Relaxed point defects in Hf7SiO16 (P1)

Each is one defect in a periodic cell, named by the atoms that it adds and removes. Nearby atoms may have rearranged, and its site needn't be the most stable one. Unless it was free, the lattice is the bulk crystal's, which may come from another functional.

Fe in place of one Si atom (FeHf28O64Si3, charge -2, atomic moments summing to 3.9 μB), loosely relaxed in r2SCAN:
96
Lattice="-6.8453 7.3323 0.0054 -0.9916 -0.922 -10.0242 -7.7716 -7.3639 0.0145" pbc="T T T"
O -6.74 -4.29 -9.201
O -4.97 -2.03 -9.159
O -2.91 -0.61 -9.183
O -8.79 -6.106 -9.129
O -12.285 -2.531 -9.078
O -10.135 -0.692 -9.051
O -8.396 1.258 -9.13
O -6.315 2.926 -9.132
O -4.917 0.738 -8.765
O -8.806 -2.807 -8.707
O -10.284 2.945 -8.664
O -8.293 4.648 -8.685
O -10.807 -4.554 -8.597
O -12.115 1.049 -8.618
O -14.281 -0.879 -8.395
O -7.16 -0.858 -8.358
Hf -3.361 -2.354 -7.86
Hf -7.137 -6.195 -7.834
Hf -6.721 -2.739 -7.752
Hf -10.681 -2.422 -7.825
Hf -10.176 0.974 -7.774
Hf -2.834 0.972 -7.752
Hf -6.756 1.135 -7.836
Hf -6.23 4.561 -7.73
O -7.392 -4.482 -6.756
O -5.035 -3.057 -6.661
O -10.794 -0.737 -6.676
O -3.43 -0.719 -6.657
O -6.94 2.848 -6.718
O -8.979 -6.576 -6.602
O -8.525 0.789 -6.595
O -12.361 -3.073 -6.543
O -10.098 -3.442 -6.08
O -7.695 -2.099 -6.06
O -13.383 0.226 -6.078
O -6.065 0.214 -6.117
O -9.643 3.923 -6.117
O -7.238 5.258 -6.056
O -11.096 1.792 -5.942
O -3.8 1.818 -5.946
Si -4.299 -3.969 -5.287
Si -11.625 -3.949 -5.215
Hf -8.271 -7.706 -5.084
Hf -8.402 -3.887 -5.121
Hf -7.812 -0.358 -5.1
Hf -7.975 3.472 -5.091
Hf -11.728 -0.099 -4.994
Hf -4.435 -0.046 -5.005
O -5.78 -3.959 -4.325
O -11.622 -2 -4.169
O -4.299 -1.904 -4.152
O -9.602 -0.294 -4.15
O -5.35 3.334 -4.244
O -8.197 -5.632 -4.054
O -2.259 -0.252 -4.023
O -7.719 1.717 -4.025
O -10.415 -4.221 -3.869
O -9.935 3.146 -3.907
O -6.331 -0.463 -3.653
O -8.176 -2.52 -3.613
O -13.634 -0.508 -3.649
O -7.737 4.845 -3.589
O -11.599 1.064 -3.361
O -4.292 1.088 -3.352
Hf -6.084 -2.417 -2.92
Hf -5.638 4.921 -2.889
Hf -10.052 -2.072 -2.767
Hf -9.59 1.314 -2.751
Hf -2.3 1.398 -2.757
Hf -2.783 -1.986 -2.734
Hf -6.59 -5.863 -2.632
Hf -6.109 1.512 -2.61
O -6.721 -4.078 -1.765
O -11.796 -2.617 -1.693
O -4.502 -2.583 -1.714
O -6.257 3.265 -1.695
O -8.415 -6.318 -1.641
O -9.995 -0.488 -1.648
O -7.859 1.058 -1.613
O -2.954 -0.38 -1.49
O -9.446 -3.27 -1.175
O -7.085 -1.658 -1.158
O -8.969 4.223 -1.16
O -10.485 2.064 -1.132
O -6.61 5.693 -1.133
O -3.226 1.941 -0.99
O -12.879 0.633 -0.906
O -5.367 0.579 -0.796
Hf -3.91 -3.675 -0.091
Hf -7.745 -3.364 -0.133
Fe -11.092 0.28 -0.131
Si -3.732 0.433 -0.139
Hf -7.325 4.025 -0.074
Hf -7.747 -7.338 0.006
Hf -11.249 -3.634 -0.028
Hf -7.335 -0.032 0.008

Fe in place of one Si atom (FeHf28O64Si3, atomic moments summing to 3.9 μB), loosely relaxed in r2SCAN:
96
Lattice="-6.8453 7.3323 0.0054 -0.9916 -0.922 -10.0242 -7.7716 -7.3639 0.0145" pbc="T T T"
Hf -7.83 6.388 -10.011
O -4.987 -2.025 -9.211
O -10.238 -0.641 -9.195
O -2.895 -0.625 -9.184
O -8.846 -6.06 -9.102
O -6.728 -4.342 -9.146
O -12.292 -2.06 -9.146
O -8.397 1.308 -9.124
O -6.245 2.998 -9.135
O -12.235 0.716 -8.795
O -4.932 0.723 -8.826
O -8.829 -2.779 -8.737
O -8.349 4.566 -8.74
O -10.943 -4.484 -8.6
O -10.524 2.889 -8.564
O -7.193 -0.835 -8.368
O -14.478 -0.861 -8.325
Hf -3.394 -2.35 -7.903
Hf -7.19 -6.195 -7.811
Hf -10.693 -2.394 -7.846
Hf -10.167 0.982 -7.75
Hf -2.838 0.99 -7.763
Hf -6.741 1.158 -7.83
Hf -6.772 -2.722 -7.745
Hf -6.265 4.608 -7.718
O -7.374 -4.473 -6.729
O -5.075 -2.861 -6.698
O -10.719 -0.753 -6.673
O -3.393 -0.713 -6.682
O -6.93 2.869 -6.731
O -8.986 -6.52 -6.569
O -12.357 -3.048 -6.612
O -8.523 0.806 -6.603
O -10.115 -3.474 -6.12
O -7.761 -2.094 -6.06
O -13.369 0.19 -6.103
O -6.068 0.201 -6.128
O -9.599 3.905 -6.15
O -11.109 1.715 -6.015
O -3.827 1.792 -5.994
O -7.258 5.257 -6.046
Si -11.616 -4 -5.29
Fe -4.344 -3.856 -5.247
Hf -8.256 -7.696 -5.082
Hf -8.421 -3.891 -5.096
Hf -7.811 -0.35 -5.111
Hf -7.932 3.475 -5.074
Hf -11.713 -0.072 -5.004
Hf -4.424 -0.088 -5.036
O -5.931 -3.956 -4.291
O -5.308 3.375 -4.317
O -11.573 -1.927 -4.112
O -4.302 -1.93 -4.113
O -7.671 1.704 -4.052
O -8.169 -5.641 -4.01
O -9.551 -0.269 -4.019
O -2.246 -0.285 -4.036
O -10.401 -4.239 -3.904
O -13.59 -0.478 -3.653
O -6.328 -0.481 -3.665
O -9.773 3.216 -3.748
O -8.201 -2.524 -3.577
O -7.667 4.862 -3.576
O -11.569 1.145 -3.384
O -4.268 1.076 -3.398
Hf -6.099 -2.401 -2.885
Hf -5.582 4.927 -2.934
Hf -9.556 1.375 -2.768
Hf -2.261 1.364 -2.789
Hf -10.062 -2.03 -2.708
Hf -2.742 -2.041 -2.72
Hf -6.552 -5.897 -2.591
Hf -6.08 1.465 -2.64
O -6.665 -4.113 -1.714
O -11.779 -2.638 -1.691
O -4.486 -2.632 -1.709
O -6.173 3.237 -1.74
O -8.339 -6.335 -1.61
O -7.869 1.044 -1.635
O -10.223 -0.432 -1.478
O -2.929 -0.414 -1.506
O -9.441 -3.274 -1.161
O -7.091 -1.652 -1.16
O -6.571 5.698 -1.166
O -8.97 4.136 -1.111
O -10.479 1.879 -1
O -3.204 1.886 -1.038
O -12.651 0.541 -0.799
O -5.374 0.55 -0.838
Si -3.744 0.385 -0.17
Hf -7.229 4.004 -0.17
Hf -3.954 -3.715 -0.105
Hf -7.735 -3.366 -0.147
Si -11.008 0.37 -0.118
Hf -3.49 3.615 -0.118
Hf -7.332 -0.011 -0.005

Fe in place of one Si atom (FeHf28O64Si3, charge +2, atomic moments summing to 3.7 μB), loosely relaxed in r2SCAN:
96
Lattice="-6.8453 7.3323 0.0054 -0.9916 -0.922 -10.0242 -7.7716 -7.3639 0.0145" pbc="T T T"
Hf -1.043 -0.917 -10.009
O -10.222 -0.644 -9.189
O -2.95 -0.622 -9.19
O -8.864 -6.077 -9.124
O -6.732 -4.352 -9.146
O -12.286 -2.165 -9.149
O -5.02 -2.022 -9.128
O -8.387 1.29 -9.111
O -6.259 3.009 -9.121
O -4.93 0.746 -8.779
O -12.185 0.816 -8.756
O -8.804 -2.734 -8.721
O -8.362 4.597 -8.704
O -10.914 -4.464 -8.605
O -10.472 2.918 -8.597
O -14.44 -0.858 -8.378
O -7.083 -0.858 -8.382
Hf -7.214 -6.211 -7.83
Hf -10.681 -2.401 -7.821
Hf -3.374 -2.368 -7.816
Hf -6.726 1.225 -7.811
Hf -6.698 -2.81 -7.703
Hf -10.174 1.023 -7.733
Hf -2.874 1.019 -7.732
Hf -6.281 4.621 -7.712
O -7.381 -4.497 -6.733
O -10.755 -0.71 -6.699
O -3.428 -0.697 -6.668
O -6.956 2.888 -6.719
O -8.996 -6.529 -6.59
O -12.377 -3.046 -6.607
O -5.052 -3.047 -6.591
O -8.495 0.738 -6.647
O -10.135 -3.438 -6.086
O -7.735 -2.094 -6.095
O -13.379 0.211 -6.109
O -6.05 0.23 -6.117
O -9.639 3.925 -6.084
O -7.262 5.274 -6.04
O -11.071 1.808 -5.927
O -3.817 1.83 -5.939
Si -11.658 -3.936 -5.238
Si -4.294 -3.912 -5.223
Hf -8.277 -7.686 -5.085
Hf -8.438 -3.898 -5.132
Hf -7.774 -0.367 -5.105
Hf -7.955 3.501 -5.078
Hf -11.733 -0.095 -5.017
Hf -4.418 -0.072 -4.995
O -5.363 3.338 -4.266
O -5.798 -4.059 -4.248
O -11.619 -2.002 -4.203
O -4.294 -2.018 -4.209
O -9.553 -0.329 -4.053
O -7.717 1.699 -4.062
O -8.194 -5.63 -4.044
O -2.266 -0.277 -4.02
O -10.401 -4.184 -3.84
O -9.914 3.147 -3.848
O -13.612 -0.481 -3.66
O -6.286 -0.49 -3.666
O -8.163 -2.556 -3.614
O -7.72 4.843 -3.554
O -11.554 1.039 -3.344
O -4.265 1.081 -3.337
Hf -6.086 -2.442 -2.92
Hf -5.636 4.938 -2.911
Hf -10.074 -2.131 -2.808
Hf -9.552 1.348 -2.831
Hf -2.267 1.372 -2.758
Hf -6.561 -5.814 -2.72
Hf -2.768 -2.018 -2.724
Hf -6.084 1.526 -2.669
O -6.656 -4.115 -1.689
O -11.789 -2.604 -1.714
O -4.495 -2.591 -1.707
O -7.86 1.022 -1.662
O -6.209 3.253 -1.699
O -8.299 -6.317 -1.641
O -10.166 -0.452 -1.536
O -2.916 -0.406 -1.466
O -9.445 -3.248 -1.178
O -7.093 -1.661 -1.18
O -8.988 4.133 -1.142
O -6.59 5.714 -1.136
O -10.442 1.922 -1.045
O -3.179 1.911 -0.989
O -12.626 0.544 -0.826
O -5.357 0.565 -0.761
Hf -3.953 -3.689 -0.109
Hf -7.752 -3.352 -0.136
Hf -7.325 -0.032 -0.063
Fe -10.974 0.355 -0.142
Si -3.684 0.414 -0.107
Hf -3.493 3.672 -0.117
Hf -7.277 4.015 -0.131

Fe in place of one Si atom (FeHf28O64Si3, charge +4, atomic moments summing to 2 μB), loosely relaxed in r2SCAN:
96
Lattice="-6.8453 7.3323 0.0054 -0.9916 -0.922 -10.0242 -7.7716 -7.3639 0.0145" pbc="T T T"
O -2.958 -0.649 -9.271
O -5.054 -1.996 -9.169
O -10.247 -0.653 -9.206
O -8.84 -6.102 -9.118
O -6.729 -4.366 -9.139
O -12.335 -2.02 -9.098
O -8.401 1.278 -9.126
O -6.259 2.991 -9.125
O -12.214 0.732 -8.78
O -4.92 0.746 -8.796
O -8.796 -2.739 -8.705
O -8.323 4.629 -8.712
O -10.907 -4.447 -8.618
O -10.478 2.908 -8.614
O -7.099 -0.846 -8.367
O -14.355 -0.886 -8.33
Hf -3.381 -2.357 -7.905
Hf -7.168 -6.146 -7.806
Hf -10.673 -2.379 -7.806
Hf -10.155 0.988 -7.809
Hf -2.845 1.011 -7.789
Hf -6.728 1.212 -7.827
Hf -6.756 -2.798 -7.732
Hf -6.218 4.538 -7.676
O -8.951 -6.625 -6.655
O -7.38 -4.477 -6.709
O -5.051 -2.976 -6.681
O -10.748 -0.686 -6.684
O -3.436 -0.702 -6.728
O -6.907 2.858 -6.695
O -12.327 -3.082 -6.576
O -8.51 0.76 -6.643
O -10.065 -3.43 -6.095
O -7.709 -2.071 -6.08
O -13.35 0.247 -6.083
O -6.059 0.235 -6.128
O -9.588 3.961 -6.146
O -7.218 5.258 -6.053
O -3.737 1.804 -5.953
O -11.093 1.86 -5.936
Si -11.54 -3.95 -5.238
Fe -4.319 -3.826 -5.215
Hf -8.247 -7.696 -5.077
Hf -8.393 -3.865 -5.067
Hf -7.794 -0.35 -5.088
Hf -4.411 -0.063 -5.085
Hf -7.957 3.47 -5.087
Hf -11.731 -0.138 -4.978
O -5.905 -3.999 -4.276
O -4.305 -2.025 -4.258
O -5.263 3.245 -4.261
O -11.613 -2.052 -4.201
O -8.167 -5.65 -4.028
O -9.592 -0.305 -4.044
O -2.278 -0.273 -4.047
O -7.725 1.695 -4.041
O -10.355 -4.214 -3.861
O -9.852 3.196 -3.801
O -6.255 -0.468 -3.662
O -8.178 -2.474 -3.591
O -13.58 -0.509 -3.644
O -7.696 4.835 -3.596
O -11.585 1.1 -3.374
O -4.278 1.168 -3.373
Hf -6.128 -2.409 -2.883
Hf -5.629 4.914 -2.899
Hf -2.761 -2.038 -2.761
Hf -9.605 1.327 -2.775
Hf -2.223 1.38 -2.778
Hf -10.079 -2.05 -2.723
Hf -6.556 -5.882 -2.611
Hf -6.16 1.475 -2.607
O -4.492 -2.625 -1.755
O -6.696 -4.114 -1.709
O -11.803 -2.626 -1.7
O -6.244 3.24 -1.719
O -8.339 -6.369 -1.632
O -3.029 -0.373 -1.564
O -7.901 0.992 -1.642
O -10.252 -0.437 -1.477
O -9.447 -3.255 -1.176
O -7.094 -1.669 -1.156
O -6.604 5.69 -1.171
O -8.99 4.177 -1.142
O -10.488 1.882 -1.006
O -3.191 1.907 -1.025
O -5.397 0.585 -0.759
O -12.671 0.551 -0.744
Hf -3.963 -3.702 -0.141
Hf -7.762 -3.373 -0.122
Si -11.009 0.388 -0.108
Si -3.722 0.432 -0.131
Hf -3.486 3.635 -0.127
Hf -7.28 4.016 -0.13
Hf -7.358 -0.045 -0.032
Hf -6.852 7.311 -0.024

Fe in place of one Si atom (FeHf28O64Si3, charge -4, atomic moments summing to 3.9 μB), loosely relaxed in r2SCAN:
96
Lattice="-6.8453 7.3323 0.0054 -0.9916 -0.922 -10.0242 -7.7716 -7.3639 0.0145" pbc="T T T"
Hf -8.763 -8.273 -9.981
Hf -12.168 -4.509 -9.977
O -6.357 3 -9.263
O -6.834 -4.421 -9.21
O -8.28 1.164 -9.213
O -8.768 -6.165 -9.142
O -12.231 -2.551 -9.051
O -10.146 -0.695 -9.074
O -4.971 -2.695 -8.973
O -2.76 -0.646 -8.972
O -10.493 -4.44 -8.689
O -8.714 -2.718 -8.691
O -10.093 2.82 -8.659
O -8.268 4.615 -8.67
O -12.079 1.092 -8.552
O -14.222 -0.908 -8.41
O -7.001 -0.905 -8.435
O -4.68 1.465 -8.37
Hf -6.627 1.1 -7.902
Hf -7.142 -6.223 -7.835
Hf -6.669 -2.817 -7.773
Hf -10.613 -2.421 -7.81
Hf -3.348 -2.374 -7.818
Hf -10.122 0.94 -7.777
Hf -2.794 0.99 -7.75
Hf -6.211 4.527 -7.767
O -6.945 2.827 -6.78
O -7.353 -4.515 -6.735
O -10.781 -0.749 -6.663
O -8.48 0.732 -6.662
O -8.929 -6.573 -6.568
O -12.325 -3.112 -6.566
O -3.458 -0.709 -6.629
O -5.019 -3.048 -6.513
O -10.061 -3.422 -6.058
O -7.662 -2.109 -6.074
O -13.369 0.205 -6.066
O -6.056 0.23 -6.125
O -9.611 3.908 -6.097
O -7.195 5.255 -6.085
O -11.062 1.781 -5.902
O -3.718 1.834 -5.842
Si -4.314 -3.986 -5.238
Si -11.619 -3.937 -5.197
Hf -8.277 -7.73 -5.067
Hf -8.366 -3.887 -5.115
Hf -7.83 -0.382 -5.13
Hf -7.93 3.49 -5.139
Hf -11.729 -0.104 -4.985
Hf -4.431 -0.027 -5.001
O -5.807 -3.985 -4.259
O -5.41 3.353 -4.267
O -11.655 -2.023 -4.191
O -9.63 -0.302 -4.168
O -4.354 -1.867 -4.089
O -2.291 -0.23 -4.079
O -7.802 1.718 -4.116
O -8.221 -5.63 -4.038
O -9.98 3.19 -3.866
O -10.425 -4.17 -3.836
O -6.387 -0.456 -3.679
O -8.194 -2.503 -3.629
O -13.652 -0.51 -3.627
O -7.772 4.886 -3.636
O -4.337 1.148 -3.379
O -11.639 1.054 -3.35
Hf -6.114 -2.404 -2.87
Hf -10.082 -2.096 -2.771
Hf -2.333 1.41 -2.77
Hf -5.666 4.924 -2.844
Hf -2.815 -2.017 -2.747
Hf -9.644 1.325 -2.743
Hf -6.21 1.559 -2.75
Hf -6.628 -5.85 -2.612
O -6.804 -4.078 -1.765
O -6.365 3.272 -1.764
O -11.826 -2.608 -1.683
O -4.536 -2.606 -1.672
O -10.044 -0.495 -1.67
O -7.939 1.063 -1.666
O -8.468 -6.332 -1.62
O -3.028 -0.336 -1.64
O -9.454 -3.276 -1.205
O -7.137 -1.667 -1.147
O -5.554 0.534 -1.098
O -3.36 2.044 -1.057
O -10.493 2.086 -1.111
O -8.997 4.272 -1.13
O -6.66 5.701 -1.138
O -12.897 0.63 -0.901
Si -3.972 0.495 -0.399
Hf -7.784 -3.359 -0.067
Fe -11.1 0.308 -0.14
Hf -7.335 3.996 -0.055
Hf -3.903 -3.634 0.007
Hf -7.317 -0.006 -0.013

Fe in place of one Si atom (FeHf28O64Si3, charge -3, atomic moments summing to 3.3 μB), loosely relaxed in r2SCAN:
96
Lattice="-6.8453 7.3323 0.0054 -0.9916 -0.922 -10.0242 -7.7716 -7.3639 0.0145" pbc="T T T"
Hf -8.766 -8.267 -9.99
Hf -12.19 -4.517 -9.971
Hf -8.305 -0.922 -10.009
O -6.817 -4.402 -9.207
O -8.304 1.184 -9.186
O -6.357 3.002 -9.216
O -8.788 -6.16 -9.149
O -12.24 -2.556 -9.053
O -4.965 -2.587 -9.05
O -10.138 -0.698 -9.06
O -2.833 -0.653 -9.046
O -10.559 -4.463 -8.659
O -8.719 -2.72 -8.681
O -8.276 4.633 -8.669
O -12.088 1.078 -8.569
O -10.129 2.842 -8.649
O -6.946 -0.867 -8.45
O -4.753 1.278 -8.486
O -14.233 -0.898 -8.412
Hf -7.149 -6.213 -7.842
Hf -6.667 -2.797 -7.785
Hf -10.626 -2.418 -7.801
Hf -3.357 -2.383 -7.838
Hf -10.145 0.945 -7.761
Hf -2.826 0.971 -7.77
Hf -6.684 1.14 -7.846
Hf -6.221 4.552 -7.752
O -6.952 2.848 -6.751
O -7.37 -4.502 -6.748
O -10.799 -0.748 -6.658
O -8.951 -6.591 -6.598
O -12.338 -3.109 -6.557
O -5.027 -3.074 -6.565
O -3.473 -0.715 -6.647
O -8.498 0.732 -6.634
O -10.068 -3.417 -6.052
O -7.658 -2.094 -6.09
O -13.371 0.224 -6.07
O -6.069 0.247 -6.094
O -9.627 3.919 -6.087
O -7.208 5.259 -6.069
O -11.067 1.783 -5.899
O -3.736 1.834 -5.868
Si -4.318 -3.978 -5.247
Si -11.621 -3.937 -5.197
Hf -8.267 -7.715 -5.086
Hf -8.362 -3.87 -5.126
Hf -7.83 -0.385 -5.103
Hf -7.951 3.488 -5.122
Hf -11.732 -0.1 -4.975
Hf -4.431 -0.03 -5.004
O -5.811 -3.975 -4.277
O -11.656 -2.025 -4.179
O -9.635 -0.296 -4.155
O -5.396 3.332 -4.245
O -8.223 -5.624 -4.055
O -4.352 -1.882 -4.122
O -2.278 -0.249 -4.072
O -7.789 1.721 -4.087
O -9.969 3.194 -3.859
O -10.419 -4.174 -3.836
O -6.369 -0.45 -3.652
O -8.191 -2.479 -3.635
O -13.646 -0.505 -3.633
O -7.757 4.86 -3.615
O -4.311 1.126 -3.36
O -11.63 1.067 -3.343
Hf -6.115 -2.407 -2.874
Hf -10.082 -2.092 -2.762
Hf -2.809 -2.068 -2.782
Hf -2.295 1.411 -2.82
Hf -5.66 4.924 -2.846
Hf -9.633 1.317 -2.725
Hf -6.186 1.566 -2.739
Hf -6.62 -5.849 -2.609
O -6.814 -4.069 -1.767
O -11.82 -2.636 -1.677
O -4.528 -2.617 -1.695
O -10.046 -0.492 -1.655
O -7.897 1.044 -1.653
O -6.343 3.266 -1.739
O -8.462 -6.343 -1.642
O -2.993 -0.384 -1.629
O -9.46 -3.274 -1.189
O -7.11 -1.654 -1.129
O -10.481 2.089 -1.103
O -8.988 4.265 -1.137
O -6.641 5.7 -1.132
O -5.477 0.57 -1.006
O -3.297 1.988 -1.035
O -12.899 0.645 -0.897
Si -3.88 0.47 -0.506
Hf -7.785 -3.353 -0.07
Fe -11.097 0.309 -0.118
Hf -7.334 4.009 -0.053
Hf -3.901 -3.625 -0.006

Fe in place of one Si atom (FeHf28O64Si3, charge -1, atomic moments summing to 4.8 μB), loosely relaxed in r2SCAN:
96
Lattice="-6.8453 7.3323 0.0054 -0.9916 -0.922 -10.0242 -7.7716 -7.3639 0.0145" pbc="T T T"
O -6.726 -4.301 -9.182
O -4.973 -2.022 -9.151
O -2.908 -0.604 -9.173
O -8.802 -6.09 -9.129
O -12.276 -2.399 -9.099
O -10.159 -0.688 -9.081
O -8.395 1.266 -9.128
O -6.295 2.959 -9.133
O -4.921 0.742 -8.773
O -8.801 -2.804 -8.709
O -12.137 0.964 -8.671
O -10.329 2.931 -8.653
O -8.31 4.637 -8.693
O -10.853 -4.525 -8.587
O -14.32 -0.869 -8.397
O -7.166 -0.849 -8.35
Hf -3.366 -2.351 -7.853
Hf -7.156 -6.186 -7.833
Hf -10.664 -2.422 -7.815
Hf -10.171 0.976 -7.767
Hf -6.75 1.144 -7.833
Hf -6.718 -2.731 -7.745
Hf -2.842 0.99 -7.744
Hf -6.236 4.578 -7.723
O -7.381 -4.477 -6.75
O -10.769 -0.737 -6.671
O -3.424 -0.711 -6.655
O -6.935 2.858 -6.724
O -8.979 -6.556 -6.597
O -12.355 -3.067 -6.56
O -5.039 -3.044 -6.647
O -8.528 0.804 -6.591
O -10.098 -3.446 -6.075
O -7.7 -2.096 -6.053
O -13.381 0.214 -6.091
O -6.062 0.22 -6.117
O -9.647 3.915 -6.115
O -7.249 5.261 -6.059
O -11.109 1.791 -5.959
O -3.798 1.822 -5.937
Si -4.306 -3.967 -5.289
Si -11.628 -3.944 -5.215
Hf -8.274 -7.704 -5.088
Hf -8.396 -3.887 -5.119
Hf -7.804 -0.351 -5.107
Hf -7.971 3.472 -5.099
Hf -11.73 -0.103 -5.002
Hf -4.431 -0.047 -5.001
O -5.785 -3.969 -4.32
O -5.35 3.339 -4.252
O -11.615 -2.006 -4.18
O -4.291 -1.912 -4.145
O -9.583 -0.303 -4.109
O -8.185 -5.633 -4.049
O -2.253 -0.253 -4.017
O -7.719 1.719 -4.025
O -9.941 3.135 -3.905
O -10.409 -4.207 -3.849
O -13.627 -0.508 -3.657
O -6.325 -0.467 -3.657
O -8.174 -2.536 -3.595
O -7.737 4.837 -3.588
O -11.593 1.064 -3.372
O -4.286 1.089 -3.346
Hf -6.077 -2.419 -2.92
Hf -5.645 4.918 -2.895
Hf -10.06 -2.088 -2.779
Hf -9.579 1.336 -2.785
Hf -2.29 1.394 -2.756
Hf -6.582 -5.86 -2.651
Hf -2.775 -1.989 -2.726
Hf -6.106 1.504 -2.609
O -6.688 -4.095 -1.747
O -11.8 -2.611 -1.697
O -4.494 -2.591 -1.707
O -6.247 3.259 -1.691
O -8.384 -6.309 -1.635
O -10.094 -0.47 -1.623
O -7.874 1.036 -1.622
O -2.939 -0.384 -1.478
O -9.445 -3.246 -1.164
O -7.079 -1.656 -1.161
O -8.976 4.171 -1.169
O -10.495 2.002 -1.107
O -6.628 5.697 -1.141
O -3.216 1.938 -0.992
O -12.818 0.572 -0.907
O -5.366 0.577 -0.797
Fe -11.074 0.283 -0.157
Hf -3.92 -3.689 -0.094
Hf -7.733 -3.357 -0.141
Si -3.733 0.427 -0.132
Hf -3.48 3.711 -0.064
Hf -7.32 4.022 -0.086
Hf -7.769 -7.348 0.014
Hf -7.322 -0.031 0.01

Fe in place of one Si atom (FeHf28O64Si3, charge +1, atomic moments summing to 2.9 μB), loosely relaxed in r2SCAN:
96
Lattice="-6.8453 7.3323 0.0054 -0.9916 -0.922 -10.0242 -7.7716 -7.3639 0.0145" pbc="T T T"
Hf -7.833 6.39 -10.005
O -6.732 -4.339 -9.151
O -4.996 -2.034 -9.184
O -10.22 -0.63 -9.185
O -2.908 -0.628 -9.195
O -8.854 -6.064 -9.109
O -12.287 -2.037 -9.134
O -8.404 1.311 -9.119
O -6.248 3.004 -9.143
O -12.224 0.735 -8.791
O -4.928 0.731 -8.824
O -8.821 -2.773 -8.727
O -8.344 4.573 -8.74
O -10.939 -4.465 -8.608
O -10.519 2.894 -8.571
O -7.195 -0.828 -8.352
O -14.481 -0.85 -8.313
Hf -3.373 -2.351 -7.906
Hf -7.19 -6.184 -7.821
Hf -10.692 -2.368 -7.831
Hf -10.14 0.995 -7.798
Hf -2.847 1.002 -7.774
Hf -6.732 1.165 -7.838
Hf -6.778 -2.724 -7.743
Hf -6.251 4.62 -7.721
O -7.38 -4.464 -6.731
O -5.056 -2.941 -6.674
O -10.739 -0.677 -6.667
O -3.406 -0.712 -6.697
O -6.904 2.874 -6.739
O -8.992 -6.502 -6.575
O -12.351 -3.028 -6.606
O -8.541 0.847 -6.587
O -10.122 -3.451 -6.116
O -13.349 0.248 -6.091
O -6.072 0.21 -6.131
O -9.568 3.954 -6.144
O -7.747 -2.089 -6.049
O -3.83 1.796 -5.996
O -7.219 5.263 -6.025
O -11.112 1.875 -5.94
Si -11.625 -3.995 -5.286
Fe -4.302 -3.812 -5.224
Hf -8.255 -7.672 -5.102
Hf -8.44 -3.896 -5.103
Hf -7.812 -0.337 -5.114
Hf -4.424 -0.085 -5.051
Hf -7.9 3.462 -5.09
Hf -11.728 -0.097 -4.963
O -5.877 -3.981 -4.297
O -5.325 3.363 -4.319
O -4.289 -2.017 -4.209
O -11.586 -1.941 -4.12
O -8.173 -5.638 -4.009
O -9.56 -0.286 -4.019
O -2.243 -0.305 -4.038
O -7.684 1.697 -4.031
O -10.413 -4.241 -3.904
O -9.833 3.164 -3.817
O -13.602 -0.491 -3.658
O -6.302 -0.501 -3.681
O -8.199 -2.544 -3.575
O -7.689 4.803 -3.555
O -11.578 1.119 -3.364
O -4.266 1.054 -3.4
Hf -6.124 -2.419 -2.887
Hf -5.602 4.915 -2.932
Hf -9.559 1.342 -2.752
Hf -2.263 1.356 -2.792
Hf -10.066 -2.047 -2.706
Hf -2.735 -2.043 -2.724
Hf -6.566 -5.912 -2.58
Hf -6.075 1.457 -2.633
O -6.672 -4.121 -1.715
O -11.786 -2.636 -1.695
O -4.488 -2.631 -1.741
O -6.165 3.224 -1.728
O -8.347 -6.348 -1.61
O -7.863 1.028 -1.63
O -10.22 -0.431 -1.476
O -2.932 -0.433 -1.505
O -9.446 -3.282 -1.169
O -7.092 -1.662 -1.164
O -6.582 5.696 -1.169
O -8.976 4.118 -1.129
O -10.485 1.878 -0.998
O -3.203 1.875 -1.039
O -12.657 0.539 -0.788
O -5.369 0.54 -0.827
Si -3.735 0.379 -0.163
Hf -7.229 4.01 -0.177
Hf -3.963 -3.709 -0.115
Hf -7.747 -3.367 -0.142
Si -11.017 0.374 -0.117
Hf -3.492 3.612 -0.124
Hf -7.317 -0.025 -0.004
